Relaxed surfaces of Ti3W (P21/m)

Miller indices refer to the conventional cell with roughly a = 6.6 Å, b = 3.2 Å, c = 7.1 Å, beta = 115.7°. A slab's termination, or an adsorbate's site, needn't be the most stable one. Unless it was free, the lattice is the bulk crystal's, which may come from another functional.

A (001) slab (12 Ti and 4 W atoms), relaxed in RPBE:
16
Lattice="3.1983 0 0 0 6.7254 0 0 0 26.0825" pbc="T T F"
Ti 2.399 4.105 7.513
Ti 2.399 0.88 7.565
W 0.8 2.537 8.986
Ti 0.8 5.816 9.094
W 2.399 4.121 10.537
Ti 2.399 0.951 10.593
Ti 0.8 5.762 12.084
Ti 0.8 2.752 12.256
Ti 2.399 0.818 13.827
Ti 2.399 4.533 13.998
Ti 0.8 2.619 15.489
W 0.8 6.174 15.545
Ti 2.399 4.479 16.988
W 2.399 1.033 17.096
Ti 0.8 2.69 18.518
Ti 0.8 6.19 18.569

A (001) slab with H added as an adsorbate (1 H, 24 Ti and 8 W atoms), relaxed in RPBE with the first 16 atoms held:
33
Lattice="6.3966 0 0 0 6.7254 0 0 0 26.0825" pbc="T T F"
Ti 2.399 0.88 6.315
Ti 5.597 0.88 6.315
Ti 2.399 4.105 6.263
Ti 5.597 4.105 6.263
W 0.8 2.537 7.736
W 3.998 2.537 7.736
Ti 0.8 5.816 7.844
Ti 3.998 5.816 7.844
Ti 2.399 0.951 9.343
Ti 5.597 0.951 9.343
W 2.399 4.121 9.287
W 5.597 4.121 9.287
Ti 0.8 5.762 10.834
Ti 3.998 5.762 10.834
Ti 0.8 2.752 11.006
Ti 3.998 2.752 11.006
Ti 2.399 0.813 12.578
Ti 5.597 0.819 12.572
Ti 2.399 4.547 12.74
Ti 5.597 4.542 12.752
Ti 0.807 2.638 14.232
Ti 3.99 2.638 14.232
W 0.802 6.157 14.298
W 3.995 6.157 14.298
W 2.399 1.044 15.828
W 5.597 1.055 15.816
Ti 2.399 4.488 15.821
Ti 5.597 4.479 15.767
Ti 0.813 2.686 17.284
Ti 3.985 2.686 17.284
Ti 0.769 6.274 17.309
Ti 4.028 6.274 17.309
H 2.399 3.942 17.724

A (001) slab with H added as an adsorbate (1 H, 24 Ti and 8 W atoms), relaxed in RPBE with the first 16 atoms held:
33
Lattice="6.3966 0 0 0 6.7254 0 0 0 26.0825" pbc="T T F"
Ti 2.399 0.88 6.315
Ti 5.597 0.88 6.315
Ti 2.399 4.105 6.263
Ti 5.597 4.105 6.263
W 0.8 2.537 7.736
W 3.998 2.537 7.736
Ti 0.8 5.816 7.844
Ti 3.998 5.816 7.844
Ti 2.399 0.951 9.343
Ti 5.597 0.951 9.343
W 2.399 4.121 9.287
W 5.597 4.121 9.287
Ti 0.8 5.762 10.834
Ti 3.998 5.762 10.834
Ti 0.8 2.752 11.006
Ti 3.998 2.752 11.006
Ti 2.398 0.824 12.574
Ti 5.596 0.816 12.584
Ti 2.398 4.535 12.747
Ti 5.596 4.538 12.75
Ti 0.777 2.625 14.221
Ti 4.017 2.624 14.222
W 0.79 6.175 14.305
W 4.004 6.175 14.305
Ti 2.396 4.467 15.699
W 2.396 1.042 15.81
Ti 5.594 4.499 15.761
W 5.595 1.011 15.852
Ti 0.797 2.673 17.231
Ti 3.995 2.673 17.231
Ti 0.928 6.203 17.418
Ti 3.862 6.204 17.419
H 2.395 6.115 18.681

A (001) slab with S added as an adsorbate (1 S, 24 Ti and 8 W atoms), relaxed in RPBE with the first 16 atoms held:
33
Lattice="6.3966 0 0 0 6.7254 0 0 0 26.0825" pbc="T T F"
Ti 2.399 0.88 6.315
Ti 5.597 0.88 6.315
Ti 2.399 4.105 6.263
Ti 5.597 4.105 6.263
W 0.8 2.537 7.736
W 3.998 2.537 7.736
Ti 0.8 5.816 7.844
Ti 3.998 5.816 7.844
Ti 2.399 0.951 9.343
Ti 5.597 0.951 9.343
W 2.399 4.121 9.287
W 5.597 4.121 9.287
Ti 0.8 5.762 10.834
Ti 3.998 5.762 10.834
Ti 0.8 2.752 11.006
Ti 3.998 2.752 11.006
Ti 2.399 0.816 12.584
Ti 5.597 0.815 12.58
Ti 2.399 4.536 12.747
Ti 5.597 4.533 12.744
Ti 0.798 2.614 14.237
Ti 3.999 2.614 14.237
W 0.8 6.179 14.302
W 3.997 6.179 14.302
Ti 2.399 4.484 15.721
Ti 5.597 4.486 15.705
W 2.399 1.031 15.845
W 5.597 1.044 15.87
Ti 0.804 2.699 17.318
Ti 3.994 2.699 17.318
Ti 0.802 6.188 17.368
Ti 3.995 6.188 17.368
S 5.597 4.422 18.301

A (001) slab with S added as an adsorbate (1 S, 24 Ti and 8 W atoms), relaxed in RPBE with the first 16 atoms held:
33
Lattice="6.3966 0 0 0 6.7254 0 0 0 26.0825" pbc="T T F"
Ti 2.399 0.88 6.315
Ti 5.597 0.88 6.315
Ti 2.399 4.105 6.263
Ti 5.597 4.105 6.263
W 0.8 2.537 7.736
W 3.998 2.537 7.736
Ti 0.8 5.816 7.844
Ti 3.998 5.816 7.844
Ti 2.399 0.951 9.343
Ti 5.597 0.951 9.343
W 2.399 4.121 9.287
W 5.597 4.121 9.287
Ti 0.8 5.762 10.834
Ti 3.998 5.762 10.834
Ti 0.8 2.752 11.006
Ti 3.998 2.752 11.006
Ti 2.398 0.826 12.589
Ti 5.598 0.825 12.571
Ti 2.399 4.539 12.748
Ti 5.596 4.538 12.75
Ti 0.798 2.621 14.224
Ti 3.999 2.62 14.224
W 0.8 6.187 14.295
W 3.996 6.188 14.295
Ti 2.398 4.487 15.733
Ti 5.597 4.491 15.726
W 2.398 1.035 15.8
W 5.597 1.036 15.855
Ti 0.777 2.713 17.31
Ti 4.018 2.712 17.31
Ti 0.777 6.177 17.37
Ti 4.019 6.178 17.37
S 2.397 1.101 18.394

A (001) slab with OH added as an adsorbate (1 H, 1 O, 24 Ti and 8 W atoms), relaxed in RPBE with the first 16 atoms held:
34
Lattice="6.3966 0 0 0 6.7254 0 0 0 26.0825" pbc="T T F"
Ti 2.399 0.88 6.315
Ti 5.597 0.88 6.315
Ti 2.399 4.105 6.263
Ti 5.597 4.105 6.263
W 0.8 2.537 7.736
W 3.998 2.537 7.736
Ti 0.8 5.816 7.844
Ti 3.998 5.816 7.844
Ti 2.399 0.951 9.343
Ti 5.597 0.951 9.343
W 2.399 4.121 9.287
W 5.597 4.121 9.287
Ti 0.8 5.762 10.834
Ti 3.998 5.762 10.834
Ti 0.8 2.752 11.006
Ti 3.998 2.752 11.006
Ti 2.399 0.825 12.578
Ti 5.597 0.815 12.594
Ti 2.399 4.531 12.742
Ti 5.597 4.537 12.749
Ti 0.783 2.633 14.218
Ti 4.015 2.633 14.218
W 0.792 6.163 14.303
W 4.006 6.162 14.304
Ti 2.399 4.465 15.702
W 2.399 1.026 15.798
Ti 5.597 4.522 15.784
W 5.597 1.007 15.852
Ti 0.809 2.661 17.205
Ti 3.989 2.661 17.205
Ti 0.921 6.244 17.472
Ti 3.877 6.244 17.472
O 2.399 6.066 18.929
H 2.398 5.186 19.349

A (001) slab with OH added as an adsorbate (1 H, 1 O, 24 Ti and 8 W atoms), relaxed in RPBE with the first 16 atoms held:
34
Lattice="6.3966 0 0 0 6.7254 0 0 0 26.0825" pbc="T T F"
Ti 2.399 0.88 6.315
Ti 5.597 0.88 6.315
Ti 2.399 4.105 6.263
Ti 5.597 4.105 6.263
W 0.8 2.537 7.736
W 3.998 2.537 7.736
Ti 0.8 5.816 7.844
Ti 3.998 5.816 7.844
Ti 2.399 0.951 9.343
Ti 5.597 0.951 9.343
W 2.399 4.121 9.287
W 5.597 4.121 9.287
Ti 0.8 5.762 10.834
Ti 3.998 5.762 10.834
Ti 0.8 2.752 11.006
Ti 3.998 2.752 11.006
Ti 2.395 0.814 12.581
Ti 5.592 0.82 12.582
Ti 2.385 4.536 12.749
Ti 5.606 4.539 12.742
Ti 3.971 2.644 14.219
Ti 0.812 2.63 14.255
W 0.808 6.168 14.303
W 3.991 6.164 14.283
Ti 5.578 4.489 15.72
W 5.62 1.048 15.814
Ti 2.438 4.498 15.754
W 2.4 1.05 15.87
Ti 4.091 2.651 17.244
Ti 0.785 2.734 17.329
Ti 4.106 6.305 17.297
Ti 0.805 6.174 17.366
O 1.845 4.419 18.115
H 2.454 4.406 18.884

A (001) slab with OH added as an adsorbate (1 H, 1 O, 24 Ti and 8 W atoms), relaxed in RPBE with the first 16 atoms held:
34
Lattice="6.3966 0 0 0 6.7254 0 0 0 26.0825" pbc="T T F"
Ti 2.399 0.88 6.315
Ti 5.597 0.88 6.315
Ti 2.399 4.105 6.263
Ti 5.597 4.105 6.263
W 0.8 2.537 7.736
W 3.998 2.537 7.736
Ti 0.8 5.816 7.844
Ti 3.998 5.816 7.844
Ti 2.399 0.951 9.343
Ti 5.597 0.951 9.343
W 2.399 4.121 9.287
W 5.597 4.121 9.287
Ti 0.8 5.762 10.834
Ti 3.998 5.762 10.834
Ti 0.8 2.752 11.006
Ti 3.998 2.752 11.006
Ti 2.391 0.821 12.583
Ti 5.605 0.821 12.583
Ti 2.393 4.534 12.748
Ti 5.602 4.534 12.748
Ti 0.8 2.615 14.23
Ti 3.998 2.63 14.21
W 0.799 6.17 14.301
W 3.998 6.168 14.296
Ti 2.394 4.485 15.731
Ti 5.601 4.485 15.731
W 2.398 1.02 15.834
W 5.598 1.021 15.834
Ti 0.799 2.679 17.238
Ti 3.998 2.666 17.212
Ti 3.998 6.206 17.331
Ti 0.799 6.184 17.536
O 0.799 6.186 19.401
H 0.794 5.558 20.136
